Relaxed surfaces of Rb2Re2Ba3Mo3O20 (I41/a)

Miller indices refer to the conventional cell with roughly a = 5.7 Å, c = 65.0 Å. A slab's termination, or an adsorbate's site, needn't be the most stable one. Unless it was free, the lattice is the bulk crystal's, which may come from another functional.

A (001) slab (6 Ba, 6 Mo, 40 O, 4 Rb and 4 Re atoms), relaxed in r2SCAN:
60
Lattice="5.6714 0 0 0 5.6714 0 0 0 46.8769" pbc="T T F"
O 4.084 0.603 8.003
O 1.588 5.069 8.003
Rb 0 2.836 8.888
Re 2.836 0 9.019
O 2.196 1.312 9.967
O 3.475 4.359 9.967
O 4.938 1.252 11.19
O 0.734 4.419 11.19
Mo 0 0 12.193
Ba 2.836 2.836 12.203
O 1.3 0.736 13.166
O 4.371 4.936 13.166
O 4.378 2.128 14.345
O 1.293 3.543 14.345
Ba 2.836 0 15.324
Mo 0 2.836 15.332
O 0.71 1.541 16.316
O 4.961 4.13 16.316
O 3.577 1.531 17.476
O 2.095 4.14 17.476
Mo 2.836 2.836 18.441
Ba 0 0 18.459
O 1.586 2.105 19.448
O 4.085 3.566 19.448
O 4.14 0.608 20.729
O 1.531 5.064 20.729
Re 2.836 0 21.696
Rb 0 2.836 21.752
O 2.249 1.267 22.707
O 3.423 4.405 22.707
O 5.084 1.267 24.17
O 0.587 4.405 24.17
Rb 2.836 2.836 25.125
Re 0 0 25.181
O 1.305 0.608 26.148
O 4.367 5.064 26.148
O 4.422 2.105 27.429
O 1.249 3.566 27.429
Ba 2.836 0 28.418
Mo 0 2.836 28.436
O 0.741 1.531 29.401
O 4.93 4.14 29.401
O 3.546 1.541 30.561
O 2.126 4.13 30.561
Mo 2.836 2.836 31.545
Ba 0 0 31.553
O 1.543 2.128 32.532
O 4.129 3.543 32.532
O 4.136 0.736 33.711
O 1.535 4.936 33.711
Mo 2.836 0 34.683
Ba 0 2.836 34.674
O 2.102 1.252 35.687
O 3.569 4.419 35.687
O 5.032 1.312 36.91
O 0.639 4.359 36.91
Re 0 0 37.858
Rb 2.836 2.836 37.988
O 1.248 0.603 38.874
O 4.423 5.069 38.874

A (118) slab (18 Ba, 18 Mo, 120 O, 12 Rb and 12 Re atoms), relaxed in r2SCAN with the first 82 atoms held:
180
Lattice="8.0205 0 0 4.0103 36.1871 0 0 0 29.1666" pbc="T T F"
O 4.49 7.196 12.186
O 5.411 12.457 12.186
Mo 4.01 13.522 12.303
Ba 8.021 13.509 12.297
O 6.383 30.445 12.399
O 3.518 28.968 12.503
Rb 6.015 9.667 12.633
O 8.673 10.804 12.647
Re 2.005 9.719 12.659
O 9.612 15.693 12.719
O 3.421 17.905 12.695
O 5.363 4.623 12.925
Re 4.01 5.708 12.913
Rb 8.021 5.76 12.938
O 6.605 33.709 12.877
O 8.434 35.921 12.853
O 6.508 22.646 13.069
O 3.643 21.169 13.173
Mo 2.005 1.905 13.269
Ba 6.015 1.918 13.275
O 0.605 2.97 13.386
O 1.525 8.231 13.386
O 3.358 10.367 13.529
O 6.709 26.23 13.578
O 9.436 33.342 13.618
O 8.513 28.39 13.673
Ba 4.01 34.409 13.685
Mo 8.021 34.409 13.685
O 6.429 15.171 13.776
O 3.405 2.644 14.044
O 3.611 13.746 14.027
O 1.606 0.399 14.137
Mo 6.015 30.727 14.1
Ba 10.026 30.714 14.094
O 4.569 31.769 14.17
O 6.574 18.422 14.281
O 8.388 20.632 14.257
O 9.332 25.805 14.438
Rb 4.01 26.872 14.431
O 3.53 6.033 14.536
Re 8.021 26.923 14.456
O 6.495 7.616 14.63
Re 6.015 22.913 14.71
Rb 10.026 22.965 14.736
O 4.704 24.032 14.728
O 5.648 29.204 14.909
O 7.462 31.415 14.886
O 8.42 13.25 15.029
O 9.467 18.068 14.996
O 6.62 11.005 15.122
Ba 4.01 19.123 15.073
Mo 8.021 19.11 15.066
O 10.425 36.091 15.139
O 7.607 34.666 15.391
Ba 2.005 15.427 15.482
Mo 6.015 15.427 15.482
O 4.6 16.494 15.549
O 5.523 21.447 15.494
O 6.668 3.282 15.638
O 7.326 23.606 15.588
O 8.5 5.418 15.78
O 1.4 10.68 15.781
Ba 4.01 11.732 15.891
Mo 8.021 11.744 15.898
O 10.393 28.668 15.994
O 7.528 27.191 16.098
Rb 2.005 7.889 16.228
O 4.663 9.026 16.241
Re 6.015 7.941 16.254
O 5.602 13.916 16.314
O 7.431 16.128 16.29
O 4.424 34.143 16.448
O 1.353 2.846 16.52
Re 8.021 3.931 16.507
Rb 4.01 3.983 16.533
O 10.615 31.931 16.472
O 2.497 20.868 16.664
O 7.653 19.391 16.767
Ba 2.005 0.14 16.87
Mo 6.015 0.127 16.864
O 4.615 1.192 16.98
O 5.536 6.454 16.981
O 6.022 3.226 8.09
O 6.653 7.091 8.357
O 8.662 9.012 8.513
O 10.411 32.065 8.935
O 1.295 6.38 9.201
Re 8.048 7.591 9.237
O 0.519 1.514 9.333
Rb 3.966 7.487 9.255
O 10.437 24.56 9.397
O 10.686 35.547 9.36
Mo 5.764 3.677 9.719
O 4.319 4.733 9.771
Ba 1.7 3.753 9.881
O 10.74 28.111 9.949
O 5.528 35.097 9.983
Mo 0.089 0.006 10.124
O 4.576 30.218 10.119
Ba 8.139 36.096 10.173
O 2.337 16.862 10.253
O 7.238 4.447 10.394
Mo 9.996 32.485 10.536
O 8.502 33.517 10.491
Ba 5.919 32.543 10.605
O 5.365 2.19 10.662
O 2.603 20.282 10.702
O 4.445 22.465 10.758
O 5.332 27.607 10.807
Rb 8.054 28.673 10.787
O 7.576 7.946 10.87
Re 4.031 28.747 10.853
Re 9.898 24.776 10.998
O 8.568 25.891 10.989
O 2.523 9.372 11.058
Rb 5.829 24.807 11.123
O 5.535 19.863 11.327
O 11.46 33.187 11.332
O 9.558 30.991 11.389
O 2.56 12.866 11.538
O 4.517 15.036 11.548
Mo 4.059 20.925 11.466
O 2.418 1.679 11.551
Ba 8.15 20.78 11.6
O 9.3 23.264 11.644
O 7.689 0.27 11.842
Mo 1.973 17.218 11.879
O 8.484 18.22 11.903
Ba 5.836 17.279 11.952
O 3.167 25.4 11.973
O 2.628 5.065 12.083
O 7.397 8.585 17.084
O 2.848 24.437 17.193
Ba 8.2 32.557 17.215
O 2.336 13.38 17.325
O 5.552 31.617 17.263
Mo 4.043 32.619 17.287
O 4.736 26.572 17.522
O 7.465 0.784 17.629
O 7.607 11.971 17.615
Ba 5.886 29.057 17.566
O 9.519 34.801 17.619
Mo 9.977 28.911 17.701
O 2.576 16.65 17.834
O 4.478 18.846 17.778
O 8.501 29.973 17.839
Rb 8.207 25.03 18.043
O 7.503 4.277 18.108
O 5.468 23.946 18.177
Re 4.138 25.061 18.168
O 2.45 5.703 18.296
Re 10.004 21.09 18.313
Rb 5.982 21.164 18.38
O 8.704 22.229 18.359
O 9.591 27.371 18.408
O 4.661 11.459 18.504
O 3.413 29.555 18.464
Ba 8.117 17.294 18.561
Mo 4.04 17.351 18.63
O 5.534 16.32 18.675
O 2.788 9.202 18.773
O 3.678 32.975 18.913
Mo 1.916 13.644 19.043
Ba 5.897 13.741 18.994
O 9.46 19.618 19.047
O 8.508 14.74 19.184
O 3.296 21.725 19.218
Ba 8.326 9.897 19.286
O 5.706 8.916 19.396
Mo 4.262 9.973 19.447
O 1.486 12.135 19.833
O 3.35 14.289 19.806
O 3.599 25.277 19.77
Re 1.978 6.058 19.93
Rb 6.06 6.162 19.911
O 8.731 7.269 19.966
O 3.625 17.772 20.232
O 1.364 4.637 20.653
O 3.372 6.559 20.81
O 4.003 10.424 21.077

A (118) slab (30 Ba, 30 Mo, 200 O, 20 Rb and 20 Re atoms), relaxed in r2SCAN with the first 82 atoms held:
300
Lattice="8.0205 0 0 4.0103 36.1871 0 0 0 36.356" pbc="T T F"
O 8.5 5.418 15.78
O 1.4 10.68 15.781
Ba 4.01 11.732 15.891
Mo 8.021 11.744 15.898
O 10.393 28.668 15.994
O 7.528 27.191 16.098
Rb 2.005 7.889 16.228
O 4.663 9.026 16.241
Re 6.015 7.941 16.254
O 5.602 13.916 16.314
O 7.431 16.128 16.29
O 4.424 34.143 16.448
O 1.353 2.846 16.52
Re 8.021 3.931 16.507
Rb 4.01 3.983 16.533
O 10.615 31.931 16.472
O 2.497 20.868 16.664
O 7.653 19.391 16.767
Ba 2.005 0.14 16.87
Mo 6.015 0.127 16.864
O 4.615 1.192 16.98
O 5.536 6.454 16.981
O 7.368 8.59 17.124
O 10.72 24.452 17.173
O 5.426 31.565 17.213
O 4.502 26.612 17.267
Mo 4.01 32.632 17.279
Ba 8.021 32.632 17.279
O 2.419 13.393 17.371
O 7.416 0.866 17.639
O 7.621 11.968 17.622
Ba 6.015 28.936 17.689
Mo 10.026 28.949 17.695
O 9.626 34.808 17.732
O 8.579 29.991 17.765
O 2.564 16.644 17.875
O 4.378 18.855 17.852
O 5.321 24.027 18.033
Rb 8.021 25.094 18.026
O 7.541 4.256 18.131
Re 4.01 25.146 18.051
O 2.485 5.838 18.225
Re 10.026 21.135 18.305
Rb 6.015 21.187 18.33
O 8.715 22.254 18.323
O 9.658 27.426 18.504
O 3.451 29.637 18.481
O 4.409 11.473 18.624
O 5.456 16.29 18.591
O 2.61 9.228 18.717
Mo 4.01 17.332 18.661
Ba 8.021 17.345 18.667
O 6.415 34.313 18.734
O 11.617 32.888 18.985
Mo 2.005 13.649 19.077
Ba 6.015 13.649 19.077
O 8.61 14.717 19.143
O 9.533 19.669 19.089
O 2.658 1.504 19.232
O 3.316 21.829 19.183
O 4.49 3.64 19.375
O 5.411 8.902 19.376
Mo 4.01 9.967 19.492
Ba 8.021 9.954 19.486
O 6.383 26.89 19.589
O 3.518 25.413 19.692
Rb 6.015 6.112 19.823
Re 2.005 6.163 19.849
O 8.673 7.248 19.836
O 1.592 12.138 19.909
O 3.421 14.35 19.884
O 8.434 32.365 20.042
O 5.363 1.068 20.115
Re 4.01 2.153 20.102
Rb 8.021 2.205 20.128
O 6.605 30.153 20.066
O 6.508 19.09 20.258
O 3.643 17.613 20.362
Mo 6.015 34.537 20.458
Ba 10.026 34.55 20.465
O 1.525 4.676 20.576
O 4.615 35.602 20.575
O 5.898 3.226 8.111
O 6.649 7.138 8.307
O 8.773 8.947 8.413
O 10.429 32.056 8.95
Rb 3.937 7.413 9.13
O 1.25 6.307 9.164
Re 8.072 7.583 9.169
O 0.488 1.496 9.366
O 10.476 24.546 9.365
O 10.674 35.515 9.381
Mo 5.664 3.662 9.747
O 4.192 4.68 9.838
O 10.771 28.12 9.914
Ba 1.603 3.729 10.034
O 4.658 30.191 10.035
O 5.517 35.077 9.985
Mo 4.086 36.164 10.144
Ba 8.13 36.06 10.165
O 2.277 16.813 10.315
O 7.124 4.478 10.393
Mo 9.995 32.472 10.548
O 8.486 33.482 10.501
Ba 5.91 32.528 10.643
O 5.347 2.157 10.689
Rb 8.074 28.676 10.743
O 7.634 8 10.799
O 2.609 20.31 10.821
O 4.468 22.468 10.832
O 5.364 27.577 10.754
Re 4.086 28.742 10.793
O 8.583 25.877 10.935
O 2.688 9.353 10.968
Re 9.912 24.763 10.959
Rb 5.856 24.8 11.123
O 5.538 19.842 11.316
O 9.58 30.969 11.395
O 11.444 33.186 11.358
Mo 4.097 20.924 11.538
O 2.457 1.581 11.571
O 2.666 12.82 11.564
O 4.462 15.074 11.595
Ba 8.136 20.756 11.597
O 9.31 23.252 11.602
O 7.686 0.24 11.866
Mo 9.921 17.165 11.938
O 8.444 18.206 11.927
Ba 5.816 17.259 12.012
O 3.166 25.387 11.955
O 4.523 7.176 12.07
O 2.507 5.175 12.185
O 5.526 12.489 12.151
Mo 4.084 13.523 12.329
Ba 8.117 13.382 12.404
O 3.602 29.006 12.442
O 6.434 30.452 12.397
Re 2.085 9.686 12.54
Rb 6.014 9.701 12.544
O 8.711 10.727 12.471
O 3.343 17.881 12.747
O 9.438 15.641 12.755
O 5.242 4.588 12.881
Re 3.972 5.766 12.901
Rb 7.859 5.865 12.873
O 6.574 33.7 12.921
O 8.446 35.875 12.85
O 6.595 22.611 13.055
O 0.621 2.982 13.226
Mo 1.993 1.862 13.265
Ba 6.014 1.906 13.271
O 1.62 8.195 13.276
O 3.795 21.148 13.279
O 3.363 10.378 13.488
O 6.669 26.225 13.579
O 8.491 28.374 13.645
O 9.405 33.306 13.647
Ba 3.97 34.4 13.719
Mo 8.008 34.386 13.713
O 6.482 15.159 13.775
O 3.371 2.609 14.065
O 3.665 13.701 14.067
Mo 6.033 30.701 14.099
Ba 10.041 30.674 14.081
O 1.556 0.399 14.189
O 8.441 20.594 14.246
O 4.587 31.742 14.157
O 6.529 18.447 14.293
O 9.294 25.797 14.42
Rb 3.97 26.856 14.391
Re 7.988 26.919 14.446
O 3.658 6.174 14.546
O 6.501 7.643 14.626
Rb 10.044 22.994 14.617
Re 6.052 22.886 14.681
O 4.723 23.986 14.668
O 5.662 29.172 14.895
O 7.463 31.394 14.907
O 8.442 13.244 15.021
O 9.418 18.021 15.001
O 6.636 11.011 15.092
Ba 3.966 19.138 15.1
Mo 8.001 19.091 15.072
O 10.409 36.084 15.139
O 7.61 34.672 15.415
Ba 2.036 15.415 15.467
Mo 6.029 15.417 15.47
O 4.617 16.492 15.502
O 5.609 21.425 15.502
O 6.677 3.282 15.623
O 7.339 23.624 15.56
O 3.348 6.812 20.733
O 6.697 22.657 20.796
O 6.426 11.61 20.941
O 8.427 24.856 20.854
O 9.419 29.789 20.854
Ba 3.979 30.866 20.889
Mo 8.007 30.864 20.886
O 3.627 10.197 21.217
Ba 10.069 27.143 21.256
Mo 6.035 27.19 21.284
O 5.594 33.037 21.335
O 7.4 35.27 21.264
O 6.573 14.887 21.449
O 4.618 28.26 21.355
O 8.374 17.109 21.461
O 3.524 2.451 21.73
O 9.313 22.296 21.688
Rb 3.991 23.288 21.739
Re 7.984 23.395 21.675
O 6.368 3.92 21.81
Re 6.048 19.362 21.91
O 4.742 20.484 21.936
Rb 10.066 19.425 21.965
O 5.595 25.687 22.11
O 7.507 27.834 22.063
O 8.47 9.695 22.167
O 9.449 14.539 22.199
O 6.655 7.486 22.291
Ba 3.995 15.607 22.275
Mo 8.003 15.58 22.257
O 10.371 32.58 22.289
Ba 2.046 11.881 22.637
Mo 6.028 11.896 22.643
O 7.554 31.122 22.581
O 4.631 12.975 22.709
O 5.545 17.907 22.711
O 7.367 20.056 22.777
O 10.672 35.903 22.868
O 0.385 1.899 23.08
O 1.384 7.112 23.13
Ba 4.011 8.188 23.085
Mo 8.033 8.232 23.091
O 10.241 25.133 23.077
O 7.441 23.67 23.301
O 7.462 12.582 23.435
Rb 2.166 4.229 23.483
Re 6.054 4.328 23.455
O 4.784 5.506 23.475
O 5.59 10.407 23.506
O 10.693 28.4 23.609
O 4.598 30.64 23.601
Rb 4.012 0.393 23.812
Re 7.94 0.408 23.816
O 2.413 17.275 23.914
O 5.325 35.555 23.885
O 7.602 15.829 23.959
Mo 9.952 32.758 24.027
Ba 5.919 32.899 23.952
O 7.519 4.919 24.171
O 8.51 33.792 24.205
O 5.503 2.918 24.286
Ba 8.22 29.022 24.344
O 2.849 20.894 24.401
O 5.591 28.075 24.429
Mo 4.115 29.116 24.418
O 2.339 9.854 24.49
O 7.568 8.513 24.785
O 4.726 23.029 24.754
Mo 9.938 25.357 24.818
Ba 5.9 25.525 24.759
O 9.574 31.207 24.761
O 11.37 33.461 24.792
O 2.592 13.095 24.998
O 4.456 15.312 24.961
O 8.498 26.44 25.04
Rb 8.18 21.481 25.233
O 7.337 0.741 25.388
O 5.453 20.404 25.421
Re 4.124 21.518 25.397
O 9.567 23.813 25.524
O 3.407 25.972 25.535
O 2.391 2.094 25.557
Re 9.95 17.539 25.563
Rb 5.962 17.605 25.613
O 8.672 18.704 25.602
O 4.679 7.937 25.667
Ba 8.125 13.753 25.713
Mo 4.041 13.809 25.808
O 5.55 12.799 25.855
O 2.901 5.616 25.963
O 3.739 29.468 26.041
Mo 1.929 10.117 26.212
Ba 5.906 10.221 26.191
Ba 8.423 6.365 26.322
O 9.377 16.09 26.321
O 8.519 11.204 26.371
O 3.265 18.162 26.442
O 5.833 5.414 26.518
Mo 4.361 6.432 26.609
O 1.517 8.598 26.99
O 3.362 10.766 26.975
O 3.56 21.735 26.991
Re 1.954 2.511 27.187
Rb 6.088 2.681 27.226
O 0.755 3.787 27.192
O 3.607 14.225 27.406
O 1.253 1.147 27.943
O 3.377 2.957 28.049
O 4.127 6.869 28.245

A (105) slab (12 Ba, 12 Mo, 80 O, 8 Rb and 8 Re atoms), relaxed in r2SCAN with the first 56 atoms held:
120
Lattice="5.6714 0 0 -2.8357 35.4008 0 0 0 25.0844" pbc="T T F"
O 1.266 18.451 10.412
O -1.531 25.776 10.352
O 1.304 4.477 10.471
Re 0 17.289 10.546
Mo 0 31.442 10.543
Re 0 3.347 10.641
Mo 2.836 10.318 10.593
Mo 2.836 24.595 10.644
O 3.423 0.576 10.812
O 3.566 14.731 10.792
O 0.74 7.824 10.927
O 0.608 21.979 10.925
O -2.127 28.972 10.874
O 0.588 1.914 11.397
O 3.544 8.897 11.384
O 0.608 15.881 11.354
O 3.566 23.172 11.387
O 0.74 30.036 11.352
O -1.266 17.98 11.489
O 4.367 3.99 11.586
O 1.542 10.938 11.638
O -1.25 32.072 11.615
O 1.531 25.183 11.709
Ba 0 13.187 11.847
Ba 2.836 6.314 11.938
Rb 2.836 20.427 11.917
Ba 0 27.451 11.893
Rb 2.836 34.475 11.868
Ba 2.836 30.32 13.147
Rb 2.836 2.159 13.216
Ba 0 9.183 13.192
Rb 2.836 16.206 13.167
Ba 0 23.446 13.237
O 4.141 11.451 13.375
O -1.542 25.695 13.447
O 1.25 4.561 13.47
O 1.304 32.643 13.498
O 1.266 18.653 13.595
O 4.931 6.598 13.733
O 2.105 13.461 13.698
O -0.608 20.753 13.731
O 2.127 27.737 13.701
O -0.588 34.719 13.688
O 2.127 7.661 14.21
O -0.608 14.654 14.16
O -0.74 28.809 14.157
O 5.084 0.657 14.273
O 2.105 21.902 14.293
Mo 2.836 12.038 14.44
Re 0 33.286 14.443
Mo 0 5.191 14.542
Re 0 19.344 14.539
Mo 2.836 26.315 14.491
O -1.304 32.156 14.613
O 1.531 10.858 14.732
O -1.266 18.183 14.672
Rb 2.826 4.679 8.037
Rb 2.795 18.391 8.093
O 3.901 13.463 8.15
O -1.679 27.797 8.224
O 0.987 6.691 8.253
Ba -0.06 11.45 8.265
Ba -0.022 25.684 8.312
O 1.306 34.886 8.264
O 2.376 1.669 8.44
O 1.28 20.966 8.37
Ba 2.805 32.491 8.357
O 2.223 15.761 8.482
O -0.569 23.089 8.532
O 2.224 30.031 8.503
O -0.692 8.973 8.621
O -0.689 31.21 8.93
O 2.151 10.057 9.006
O -0.59 16.971 8.96
O 5.079 2.956 9.075
O 2.119 24.264 9.066
Re 2.883 0.223 9.207
Mo 2.794 14.307 9.245
Re 0.023 21.651 9.319
Mo 2.828 28.571 9.291
O -1.308 34.525 9.27
Mo -0.089 7.488 9.366
O -1.254 20.495 9.395
O 1.377 13.219 9.548
O 1.457 27.441 9.509
O 4.248 6.345 9.682
O 4.155 11.508 10.416
O 1.28 32.666 10.354
O 4.392 3.968 14.73
O 1.516 25.126 14.668
O 1.423 30.289 15.403
O -1.377 23.414 15.536
O 4.214 9.193 15.575
O 1.254 16.139 15.689
Mo 0.089 29.145 15.719
O 1.308 2.109 15.814
Mo 2.843 8.063 15.794
Re -0.023 14.983 15.766
Mo 2.878 22.327 15.84
Re -0.047 1.01 15.878
O 3.552 12.369 16.018
O 0.592 33.678 16.01
O 0.59 19.662 16.124
O 3.52 26.576 16.078
O 0.689 5.423 16.154
O 0.692 27.66 16.463
O 3.448 6.603 16.581
O 0.569 13.545 16.552
O 3.448 20.872 16.602
O -2.376 34.964 16.645
Ba 2.866 4.142 16.727
O 4.391 15.668 16.714
O 4.366 1.747 16.821
Ba 0.022 10.95 16.773
Ba 0.06 25.184 16.819
O -0.987 29.942 16.831
O 1.679 8.836 16.86
O 1.771 23.171 16.934
Rb 2.877 18.242 16.991
Rb 2.845 31.955 17.047
